Relaxed structures from a DFT study of cyclo[CH(O)CH2CHCHCHCH] adsorbed on Ru(10-15)

They can include metastable forms and reference structures, such as a clean host or a free molecule. Learned potentials proposed many of the starting structures, and made any amorphous part.

A slab (C6H7ORu80), relaxed in rev-vdW-DF2 with the first 40 atoms held:
94
Lattice="12.5651 0 0 -1.1695 10.7792 0 0 0 25" pbc="T T F"
Ru 6.883 0.747 6
Ru 6.591 3.442 6
Ru 6.299 6.136 6
Ru 6.006 8.831 6
Ru 0.308 0.034 6.134
Ru 0.016 2.728 6.134
Ru -0.276 5.423 6.134
Ru -0.569 8.118 6.134
Ru 4.544 1.856 6.803
Ru 4.252 4.551 6.803
Ru 3.96 7.246 6.803
Ru 3.667 9.941 6.803
Ru 10.535 1.143 6.937
Ru 10.242 3.838 6.937
Ru 9.95 6.533 6.937
Ru 9.657 9.227 6.937
Ru 2.498 0.271 7.607
Ru 2.205 2.966 7.607
Ru 1.913 5.661 7.607
Ru 1.621 8.355 7.607
Ru 8.196 2.252 7.741
Ru 7.903 4.947 7.741
Ru 7.611 7.642 7.741
Ru 7.318 10.337 7.741
Ru 0.159 1.381 8.411
Ru -0.134 4.075 8.411
Ru -0.426 6.77 8.411
Ru -0.718 9.465 8.411
Ru 6.149 0.667 8.544
Ru 5.857 3.362 8.544
Ru 5.564 6.057 8.544
Ru 5.272 8.752 8.544
Ru 10.385 2.49 9.214
Ru 10.092 5.185 9.214
Ru 9.8 7.88 9.214
Ru 9.508 10.574 9.214
Ru 3.81 1.777 9.348
Ru 3.518 4.471 9.348
Ru 3.225 7.166 9.348
Ru 2.933 9.861 9.348
Ru 8.343 0.908 10.001
Ru 8.046 3.603 10.003
Ru 7.759 6.295 10.008
Ru 7.476 8.988 10.006
Ru 1.765 0.189 10.114
Ru 1.471 2.888 10.118
Ru 1.188 5.574 10.123
Ru 0.888 8.279 10.117
Ru 5.994 2.024 10.801
Ru 5.715 4.713 10.795
Ru 5.419 7.402 10.814
Ru 5.123 10.101 10.794
Ru 11.992 1.302 10.939
Ru 11.68 3.988 10.942
Ru 11.382 6.681 10.939
Ru 11.09 9.377 10.938
Ru 3.932 0.423 11.639
Ru 3.632 3.117 11.649
Ru 3.339 5.82 11.647
Ru 3.045 8.506 11.645
Ru 9.64 2.432 11.701
Ru 9.333 5.097 11.734
Ru 9.052 7.771 11.726
Ru 8.724 10.496 11.776
Ru 1.632 1.545 12.312
Ru 1.28 4.222 12.336
Ru 0.986 6.923 12.324
Ru 0.708 9.614 12.326
Ru 7.561 0.815 12.486
Ru 7.254 3.524 12.468
Ru 6.965 6.202 12.478
Ru 6.682 8.913 12.485
Ru 11.871 2.619 13.137
Ru 11.58 5.351 13.089
Ru 11.304 8.016 13.082
Ru 11.009 10.715 13.116
Ru 5.312 1.937 13.232
Ru 5.019 4.633 13.228
Ru 4.72 7.327 13.24
Ru 4.392 10.015 13.236
O 7.821 10.513 13.701
H 8.849 2.003 14.721
C 9.923 10.204 14.934
C 9.707 0.032 14.952
C 10.972 2.316 15.079
H 9.942 9.131 15.171
C 12.255 0.187 15.281
C 9.683 1.537 15.277
C 12.211 1.629 15.261
H 10.923 3.344 15.463
H 0.535 2.166 15.601
H 7.93 10.286 15.712
H -0.602 10.474 15.706
H 9.419 1.627 16.349

A slab (C6H7ORu80), relaxed in rev-vdW-DF2 with the first 40 atoms held:
94
Lattice="12.5651 0 0 -1.1695 10.7792 0 0 0 25" pbc="T T F"
Ru 6.883 0.747 6
Ru 6.591 3.442 6
Ru 6.299 6.136 6
Ru 6.006 8.831 6
Ru 0.308 0.034 6.134
Ru 0.016 2.728 6.134
Ru -0.276 5.423 6.134
Ru -0.569 8.118 6.134
Ru 4.544 1.856 6.803
Ru 4.252 4.551 6.803
Ru 3.96 7.246 6.803
Ru 3.667 9.941 6.803
Ru 10.535 1.143 6.937
Ru 10.242 3.838 6.937
Ru 9.95 6.533 6.937
Ru 9.657 9.227 6.937
Ru 2.498 0.271 7.607
Ru 2.205 2.966 7.607
Ru 1.913 5.661 7.607
Ru 1.621 8.355 7.607
Ru 8.196 2.252 7.741
Ru 7.903 4.947 7.741
Ru 7.611 7.642 7.741
Ru 7.318 10.337 7.741
Ru 0.159 1.381 8.411
Ru -0.134 4.075 8.411
Ru -0.426 6.77 8.411
Ru -0.718 9.465 8.411
Ru 6.149 0.667 8.544
Ru 5.857 3.362 8.544
Ru 5.564 6.057 8.544
Ru 5.272 8.752 8.544
Ru 10.385 2.49 9.214
Ru 10.092 5.185 9.214
Ru 9.8 7.88 9.214
Ru 9.508 10.574 9.214
Ru 3.81 1.777 9.348
Ru 3.518 4.471 9.348
Ru 3.225 7.166 9.348
Ru 2.933 9.861 9.348
Ru 8.363 0.912 10.019
Ru 8.038 3.601 9.986
Ru 7.775 6.296 10.017
Ru 7.47 8.992 10.008
Ru 1.769 0.191 10.115
Ru 1.476 2.884 10.111
Ru 1.183 5.583 10.113
Ru 0.888 8.274 10.118
Ru 5.991 2.016 10.799
Ru 5.701 4.704 10.8
Ru 5.413 7.413 10.791
Ru 5.125 10.095 10.792
Ru 11.968 1.297 10.935
Ru 11.716 3.997 10.943
Ru 11.381 6.681 10.943
Ru 11.089 9.381 10.938
Ru 3.928 0.422 11.646
Ru 3.634 3.113 11.635
Ru 3.349 5.824 11.644
Ru 3.041 8.51 11.64
Ru 9.04 7.803 11.736
Ru 8.746 10.491 11.738
Ru 9.635 2.395 11.764
Ru 9.338 5.127 11.763
Ru 1.591 1.534 12.319
Ru 1.361 4.24 12.31
Ru 1.006 6.928 12.327
Ru 0.693 9.616 12.324
Ru 7.531 0.784 12.468
Ru 7.209 3.509 12.511
Ru 6.933 6.244 12.467
Ru 6.671 8.906 12.475
Ru 11.983 2.627 13.131
Ru 11.633 5.339 13.128
Ru 11.302 8.059 13.087
Ru 11.002 10.723 13.083
Ru 5.306 1.936 13.231
Ru 5.005 4.642 13.23
Ru 4.72 7.334 13.233
Ru 4.429 10.023 13.232
O 9.075 3.774 13.397
C 9.454 3.984 14.823
H 9.18 1.859 15.009
C 10.52 5.053 14.953
C 11.308 2.275 15.155
C -0.274 3.307 15.257
H 8.517 4.332 15.287
C 11.873 4.695 15.258
H 10.156 6.027 15.294
C 9.86 2.634 15.403
H 11.602 1.277 15.508
H 0.748 3.075 15.565
H -0.027 5.433 15.714
H 9.689 2.68 16.497

A slab (C6H7ORu80), relaxed in rev-vdW-DF2 with the first 40 atoms held:
94
Lattice="12.5651 0 0 -1.1695 10.7792 0 0 0 25" pbc="T T F"
Ru 6.883 0.747 6
Ru 6.591 3.442 6
Ru 6.299 6.136 6
Ru 6.006 8.831 6
Ru 0.308 0.034 6.134
Ru 0.016 2.728 6.134
Ru -0.276 5.423 6.134
Ru -0.569 8.118 6.134
Ru 4.544 1.856 6.803
Ru 4.252 4.551 6.803
Ru 3.96 7.246 6.803
Ru 3.667 9.941 6.803
Ru 10.535 1.143 6.937
Ru 10.242 3.838 6.937
Ru 9.95 6.533 6.937
Ru 9.657 9.227 6.937
Ru 2.498 0.271 7.607
Ru 2.205 2.966 7.607
Ru 1.913 5.661 7.607
Ru 1.621 8.355 7.607
Ru 8.196 2.252 7.741
Ru 7.903 4.947 7.741
Ru 7.611 7.642 7.741
Ru 7.318 10.337 7.741
Ru 0.159 1.381 8.411
Ru -0.134 4.075 8.411
Ru -0.426 6.77 8.411
Ru -0.718 9.465 8.411
Ru 6.149 0.667 8.544
Ru 5.857 3.362 8.544
Ru 5.564 6.057 8.544
Ru 5.272 8.752 8.544
Ru 10.385 2.49 9.214
Ru 10.092 5.185 9.214
Ru 9.8 7.88 9.214
Ru 9.508 10.574 9.214
Ru 3.81 1.777 9.348
Ru 3.518 4.471 9.348
Ru 3.225 7.166 9.348
Ru 2.933 9.861 9.348
Ru 8.347 0.904 9.994
Ru 8.053 3.602 10.001
Ru 7.765 6.291 10.005
Ru 7.47 8.989 10.008
Ru 1.764 0.186 10.107
Ru 1.47 2.885 10.109
Ru 1.182 5.583 10.106
Ru 0.89 8.276 10.107
Ru 5.988 2.018 10.796
Ru 5.715 4.715 10.812
Ru 5.423 7.401 10.797
Ru 5.129 10.093 10.787
Ru 11.971 1.3 10.934
Ru 11.675 3.993 10.933
Ru 11.384 6.686 10.933
Ru 11.095 9.384 10.932
Ru 3.918 0.429 11.638
Ru 3.617 3.13 11.602
Ru 3.342 5.823 11.645
Ru 9.648 2.41 11.7
Ru 9.335 5.106 11.742
Ru 9.041 7.797 11.745
Ru 3.051 8.505 11.666
Ru 8.761 10.486 11.729
Ru 1.587 1.532 12.314
Ru 1.287 4.231 12.315
Ru 0.995 6.93 12.32
Ru 0.704 9.614 12.322
Ru 7.56 0.808 12.463
Ru 6.97 6.22 12.472
Ru 6.683 8.882 12.46
Ru 7.268 3.515 12.553
Ru 11.915 2.656 13.081
Ru 11.595 5.348 13.078
Ru 11.305 8.043 13.079
Ru 11.011 10.739 13.079
Ru 4.742 7.305 13.223
Ru 4.392 10.019 13.243
Ru 5.264 1.813 13.289
Ru 4.991 4.721 13.262
H 9.438 2.453 14.422
C 8.353 2.309 14.497
C 7.849 0.964 14.578
O 5.047 3.343 14.723
C 7.526 3.442 14.767
H 8.558 0.183 14.879
C 6.412 0.855 14.966
H 8.057 4.374 14.992
H 4.991 10.567 15.248
C 6.231 3.225 15.566
C 6.104 1.811 16.129
H 6.146 3.995 16.353
H 5.086 1.683 16.527
H 6.825 1.651 16.953

A slab (C6H7ORu80), relaxed in rev-vdW-DF2 with the first 40 atoms held:
94
Lattice="12.5651 0 0 -1.1695 10.7792 0 0 0 25" pbc="T T F"
Ru 6.883 0.747 6
Ru 6.591 3.442 6
Ru 6.299 6.136 6
Ru 6.006 8.831 6
Ru 0.308 0.034 6.134
Ru 0.016 2.728 6.134
Ru -0.276 5.423 6.134
Ru -0.569 8.118 6.134
Ru 4.544 1.856 6.803
Ru 4.252 4.551 6.803
Ru 3.96 7.246 6.803
Ru 3.667 9.941 6.803
Ru 10.535 1.143 6.937
Ru 10.242 3.838 6.937
Ru 9.95 6.533 6.937
Ru 9.657 9.227 6.937
Ru 2.498 0.271 7.607
Ru 2.205 2.966 7.607
Ru 1.913 5.661 7.607
Ru 1.621 8.355 7.607
Ru 8.196 2.252 7.741
Ru 7.903 4.947 7.741
Ru 7.611 7.642 7.741
Ru 7.318 10.337 7.741
Ru 0.159 1.381 8.411
Ru -0.134 4.075 8.411
Ru -0.426 6.77 8.411
Ru -0.718 9.465 8.411
Ru 6.149 0.667 8.544
Ru 5.857 3.362 8.544
Ru 5.564 6.057 8.544
Ru 5.272 8.752 8.544
Ru 10.385 2.49 9.214
Ru 10.092 5.185 9.214
Ru 9.8 7.88 9.214
Ru 9.508 10.574 9.214
Ru 3.81 1.777 9.348
Ru 3.518 4.471 9.348
Ru 3.225 7.166 9.348
Ru 2.933 9.861 9.348
Ru 8.351 0.905 10.009
Ru 8.061 3.598 10.009
Ru 7.758 6.293 9.992
Ru 7.471 8.994 10.004
Ru 1.771 0.191 10.121
Ru 1.483 2.887 10.127
Ru 1.186 5.59 10.114
Ru 0.897 8.281 10.118
Ru 6.005 2.015 10.794
Ru 5.711 4.708 10.793
Ru 5.417 7.404 10.793
Ru 5.125 10.097 10.792
Ru 11.967 1.297 10.934
Ru 11.67 3.995 10.944
Ru 11.383 6.692 10.935
Ru 11.101 9.378 10.939
Ru 3.932 0.429 11.645
Ru 3.646 3.114 11.641
Ru 3.36 5.814 11.634
Ru 3.053 8.501 11.648
Ru 9.63 2.407 11.745
Ru 9.343 5.089 11.727
Ru 9.034 7.8 11.707
Ru 8.753 10.482 11.741
Ru 1.569 1.525 12.325
Ru 1.304 4.202 12.308
Ru 0.988 6.914 12.347
Ru 0.72 9.639 12.324
Ru 7.551 0.816 12.47
Ru 7.261 3.513 12.47
Ru 6.965 6.207 12.462
Ru 6.674 8.905 12.468
Ru 11.885 2.615 13.085
Ru 11.297 8.071 13.143
Ru 11.014 10.763 13.079
Ru 5.33 1.938 13.232
Ru 5.038 4.634 13.228
Ru 11.639 5.33 13.152
Ru 4.753 7.329 13.229
Ru 4.444 10.021 13.228
O 0.785 6.038 14.229
H 9.056 6.404 14.587
C 10.109 6.497 14.861
C 10.86 5.319 15.185
C 10.634 7.801 15.157
C -0.506 7.929 15.224
H 10.273 4.407 15.342
H 9.952 8.62 15.401
C 0.322 6.668 15.457
H -0.079 8.862 15.596
H 1.226 6.911 16.043
C -0.517 5.569 16.105
H 0.1 4.666 16.226
H 11.696 5.885 17.106

A slab (C6H7ORu80), relaxed in rev-vdW-DF2 with the first 40 atoms held:
94
Lattice="12.5651 0 0 -1.1695 10.7792 0 0 0 25" pbc="T T F"
Ru 6.883 0.747 6
Ru 6.591 3.442 6
Ru 6.299 6.136 6
Ru 6.006 8.831 6
Ru 0.308 0.034 6.134
Ru 0.016 2.728 6.134
Ru -0.276 5.423 6.134
Ru -0.569 8.118 6.134
Ru 4.544 1.856 6.803
Ru 4.252 4.551 6.803
Ru 3.96 7.246 6.803
Ru 3.667 9.941 6.803
Ru 10.535 1.143 6.937
Ru 10.242 3.838 6.937
Ru 9.95 6.533 6.937
Ru 9.657 9.227 6.937
Ru 2.498 0.271 7.607
Ru 2.205 2.966 7.607
Ru 1.913 5.661 7.607
Ru 1.621 8.355 7.607
Ru 8.196 2.252 7.741
Ru 7.903 4.947 7.741
Ru 7.611 7.642 7.741
Ru 7.318 10.337 7.741
Ru 0.159 1.381 8.411
Ru -0.134 4.075 8.411
Ru -0.426 6.77 8.411
Ru -0.718 9.465 8.411
Ru 6.149 0.667 8.544
Ru 5.857 3.362 8.544
Ru 5.564 6.057 8.544
Ru 5.272 8.752 8.544
Ru 10.385 2.49 9.214
Ru 10.092 5.185 9.214
Ru 9.8 7.88 9.214
Ru 9.508 10.574 9.214
Ru 3.81 1.777 9.348
Ru 3.518 4.471 9.348
Ru 3.225 7.166 9.348
Ru 2.933 9.861 9.348
Ru 8.338 0.901 10.004
Ru 8.056 3.608 10.008
Ru 7.778 6.294 10.041
Ru 7.477 8.985 10.021
Ru 1.77 0.192 10.115
Ru 1.474 2.895 10.118
Ru 1.178 5.586 10.115
Ru 0.882 8.282 10.106
Ru 5.989 2.001 10.804
Ru 5.696 4.712 10.797
Ru 5.404 7.409 10.786
Ru 5.128 10.106 10.798
Ru 11.97 1.298 10.939
Ru 11.671 3.982 10.93
Ru 11.404 6.655 10.944
Ru 11.097 9.397 10.94
Ru 3.931 0.441 11.638
Ru 3.636 3.12 11.64
Ru 3.344 5.806 11.633
Ru 9.644 2.375 11.681
Ru 3.044 8.51 11.651
Ru 8.744 10.51 11.725
Ru 9.319 5.063 11.821
Ru 8.995 7.804 11.797
Ru 1.563 1.539 12.327
Ru 1.269 4.254 12.343
Ru 1.022 6.964 12.331
Ru 0.704 9.613 12.336
Ru 7.545 0.805 12.476
Ru 7.269 3.503 12.488
Ru 6.967 6.214 12.51
Ru 6.641 8.93 12.471
Ru 11.902 2.64 13.103
Ru 11.36 8.039 13.078
Ru 11.034 10.763 13.092
Ru 5.303 1.935 13.238
Ru 4.971 4.625 13.24
Ru 11.665 5.364 13.156
Ru 4.698 7.332 13.23
Ru 4.421 10.027 13.23
O 9.478 7.876 13.829
C 8.75 4.66 13.978
H 8.103 3.739 14.229
C 8.051 5.916 14.374
C 10.12 4.386 14.454
H 10.352 3.309 14.621
C 8.929 7.055 14.882
H 7.243 5.725 15.103
C 10.85 5.393 15.163
H 8.29 7.738 15.472
H 11.682 5.039 15.784
C 10.089 6.565 15.752
H 10.761 7.413 15.966
H 9.67 6.243 16.727
